Relaxed surfaces of Ca2Pt2Ge (Fdd2)

Miller indices refer to the conventional cell with roughly a = 9.8 Å, b = 15.6 Å, c = 5.5 Å. A slab's termination, or an adsorbate's site, needn't be the most stable one. Unless it was free, the lattice is the bulk crystal's, which may come from another functional.

A (111) slab (12 Ca, 6 Ge and 12 Pt atoms), relaxed in r2SCAN with the first 10 atoms held:
30
Lattice="5.6353 0 0 1.3726 8.1947 0 0 0 28.1803" pbc="T T F"
Pt 2.05 1.974 12.132
Ca 4.894 7.384 12.157
Ca 4.913 3.169 12.54
Ca 0.723 0.087 14.119
Pt 3.577 5.502 14.129
Pt 6.394 5.459 14.116
Ge 2.189 3.414 14.181
Pt 3.495 1.303 14.456
Ge 5.007 7.154 15.336
Ca 4.967 3.588 16.048
Ca 0.571 0.704 7.653
Pt 4.639 3.162 7.652
Ca 2.005 4.588 7.87
Ge 4.903 4.856 9.43
Pt 3.48 6.874 9.443
Pt 6.28 6.921 9.483
Ca 3.455 1.505 9.558
Pt 0.649 2.766 9.88
Ge 0.743 0.34 10.718
Ca 2.076 5.05 11.395
Pt 4.919 0.549 16.753
Ca 2.163 5.979 16.805
Ca 2.163 1.733 17.15
Pt 0.778 4.117 18.736
Ge 5.049 1.969 18.797
Pt 3.652 4.047 18.764
Ca 5.017 6.852 19.028
Pt 2.16 8.077 19.076
Ge 2.277 5.771 19.86
Ca 2.103 2.267 20.452

A (111) slab (24 Ca, 12 Ge and 24 Pt atoms), relaxed in r2SCAN with the first 22 atoms held:
60
Lattice="8.3089 0 0 -1.8619 11.1157 0 0 0 28.8866" pbc="T T F"
Ca 3.429 1.252 12.132
Ca 2.498 6.81 12.132
Pt 0.424 0.776 12.839
Pt -0.507 6.334 12.839
Ca 5.298 4.422 12.864
Ca 4.367 9.98 12.864
Ca 1.144 3.707 13.246
Ca 0.213 9.265 13.246
Ca 6.652 1.773 14.826
Pt 3.648 2.625 14.822
Pt 3.224 5.411 14.835
Ca 5.721 7.331 14.826
Pt 2.717 8.183 14.822
Pt 2.293 10.969 14.835
Ge 1.866 0.876 14.887
Ge 0.935 6.434 14.887
Pt 7.378 4.798 15.163
Pt 6.448 10.356 15.163
Ge 5.09 4.273 16.043
Ge 4.159 9.831 16.043
Ca 1.567 3.724 16.754
Ca 0.636 9.282 16.754
Ca 3.371 9.897 7.62
Ca 7.116 2.22 8.295
Ca 6.486 7.392 8.279
Pt 1.059 4 8.403
Pt 0.529 9.488 8.363
Ca 2.942 1.417 8.554
Ca 2.084 6.702 8.617
Pt 5.477 0.225 10.073
Pt 4.193 8.497 10.057
Ca -1.659 10.429 10.126
Pt 5.059 2.99 10.247
Ge 2.787 4.022 10.228
Pt 4.598 5.729 10.161
Ca -0.714 4.861 10.349
Ge 1.917 9.536 10.381
Pt 0.953 2.282 10.586
Pt 0.021 7.86 10.583
Ge 6.927 1.776 11.397
Ge 5.991 7.375 11.408
Pt 5.946 8.819 17.424
Ca 4.382 1.34 17.49
Pt 6.861 3.273 17.456
Ca 3.386 6.872 17.491
Ca 0.205 0.6 17.847
Ca -0.678 6.156 18.107
Pt 2.336 2.365 19.438
Pt 1.824 5.072 19.444
Pt 1.356 7.931 19.449
Ge 0.025 3.332 19.452
Ge -0.934 8.935 19.489
Pt 0.834 10.67 19.469
Pt 5.414 7.35 19.64
Pt 6.464 1.683 19.744
Ca 3.782 9.753 19.681
Ca 4.764 4.23 19.762
Ge 4.234 1.175 20.531
Ge 3.244 6.753 20.496
Ca 0.691 0.774 21.162

A (011) slab (16 Ca, 8 Ge and 16 Pt atoms), relaxed in r2SCAN with the first 20 atoms held:
40
Lattice="8.3089 0 0 0 9.8023 0 0 0 24.1778" pbc="T T F"
Pt 2.793 0.878 10.131
Pt 6.948 1.573 10.131
Ca 3.937 5.721 10.547
Ca 8.091 6.532 10.547
Ge 0.505 0 10.659
Ge 4.659 2.451 10.659
Ca 1.136 3.27 11.028
Ca 5.291 8.983 11.028
Pt 6.44 4.023 11.426
Pt 2.286 8.23 11.426
Pt 1.862 5.779 12.752
Pt 6.017 6.474 12.752
Ca 3.006 0.82 13.168
Ca 7.16 1.631 13.168
Ge 7.883 4.901 13.28
Ge 3.728 7.352 13.28
Ca 4.36 4.081 13.649
Ca 0.205 8.172 13.649
Pt 1.355 3.328 14.047
Pt 5.509 8.924 14.047
Ge 1.542 4.863 7.842
Pt 3.864 5.836 7.786
Pt 8.019 6.417 7.786
Ge 5.697 7.389 7.842
Ca 4.942 0.807 8.028
Ca 0.787 1.643 8.028
Ca 6.238 4.247 8.434
Ca 2.084 8.006 8.434
Pt 3.157 3.305 8.808
Pt 7.311 8.948 8.808
Pt 0.902 0.912 15.337
Pt 5.056 1.539 15.337
Ca 2.162 5.685 15.834
Ca 6.316 6.568 15.834
Ge 2.802 2.494 15.871
Ge 6.957 9.759 15.871
Ca 7.396 3.047 16.331
Ca 3.242 9.205 16.331
Pt 4.705 4.139 16.387
Pt 0.551 8.114 16.387

A (010) slab (16 Ca, 8 Ge and 16 Pt atoms), relaxed in r2SCAN:
40
Lattice="5.5624 0 0 0 9.8023 0 0 0 30.6791" pbc="T T F"
Ge 5.274 2.341 7.634
Ca 2.623 0.733 8.278
Ca 5.49 5.654 8.364
Pt 5.518 0.766 9.461
Pt 4.167 3.332 9.531
Pt 2.699 5.798 9.607
Pt 1.367 8.072 9.61
Ca 1.398 3.253 10.698
Ca 4.186 8.143 10.743
Ge 1.333 0.023 11.416
Ge 4.127 4.902 11.453
Ca 4.229 1.628 12.12
Ca 1.445 6.523 12.201
Pt 1.448 1.589 13.367
Pt 2.832 4.032 13.403
Pt 4.251 6.474 13.37
Pt 0.085 8.946 13.402
Ca 0.063 4.052 14.636
Ca 2.868 8.988 14.611
Ge 2.754 2.435 15.343
Ge 5.535 7.368 15.336
Ca 2.844 5.75 16.043
Ca 0.087 0.814 16.068
Pt 2.866 0.856 17.277
Pt 1.47 3.328 17.309
Pt 0.051 5.77 17.276
Pt 4.229 8.213 17.312
Ca 4.226 3.279 18.478
Ca 1.448 8.174 18.559
Ge 1.346 4.9 19.226
Ge 4.115 9.78 19.263
Ca 1.405 1.66 19.937
Ca 4.179 6.55 19.982
Pt 4.148 1.73 21.069
Pt 5.481 4.004 21.072
Pt 1.386 6.47 21.148
Pt 2.737 9.036 21.218
Ca 2.709 4.149 22.315
Ca 5.404 9.069 22.401
Ge 2.493 7.461 23.045

A (101) slab (20 Ca, 10 Ge and 20 Pt atoms), relaxed in r2SCAN with the first 16 atoms held:
50
Lattice="5.6353 0 0 0 15.6591 0 0 0 26.2281" pbc="T T F"
Ge 5.079 3.915 11.462
Ge 2.262 7.83 11.462
Pt 0.749 1.98 12.348
Pt 3.567 9.765 12.348
Ca 3.613 0.718 12.385
Ca 0.795 11.026 12.385
Ca 2.221 4.633 13.194
Ca 5.039 7.111 13.194
Pt 2.277 13.679 13.214
Pt 5.094 13.724 13.214
Ge 0.889 0 13.88
Ge 3.707 11.744 13.88
Pt 2.195 1.935 14.767
Ca 5.058 3.196 14.804
Ca 2.24 8.548 14.804
Pt 5.012 9.809 14.767
Ca 0.68 0.621 7.482
Ca 3.498 11.123 7.482
Pt 3.317 2.092 7.704
Pt 0.499 9.652 7.704
Ca 4.945 4.434 8.364
Ca 2.128 7.311 8.364
Pt 2.145 13.729 8.464
Pt 4.963 13.675 8.464
Ge 3.586 0.005 8.976
Ge 0.768 11.739 8.976
Pt 4.975 1.855 9.973
Ca 2.169 3.172 10
Ca 4.987 8.572 10
Pt 2.157 9.889 9.973
Pt 3.64 5.838 10.715
Pt 0.823 5.906 10.715
Ca 3.58 12.482 10.758
Ca 0.762 14.922 10.758
Ca 0.887 12.523 15.625
Ca 3.704 14.881 15.625
Pt 0.822 5.822 15.78
Pt 3.64 5.923 15.78
Ge 2.285 3.883 16.325
Ge 5.103 7.862 16.325
Pt 3.675 1.904 17.111
Pt 0.857 9.84 17.111
Ca 0.92 0.657 17.442
Ca 3.738 11.087 17.442
Ca 4.98 4.34 17.912
Ca 2.162 7.405 17.912
Pt 2.376 13.718 18.04
Pt 5.193 13.685 18.04
Ge 1.004 11.752 18.574
Ge 3.822 15.652 18.574
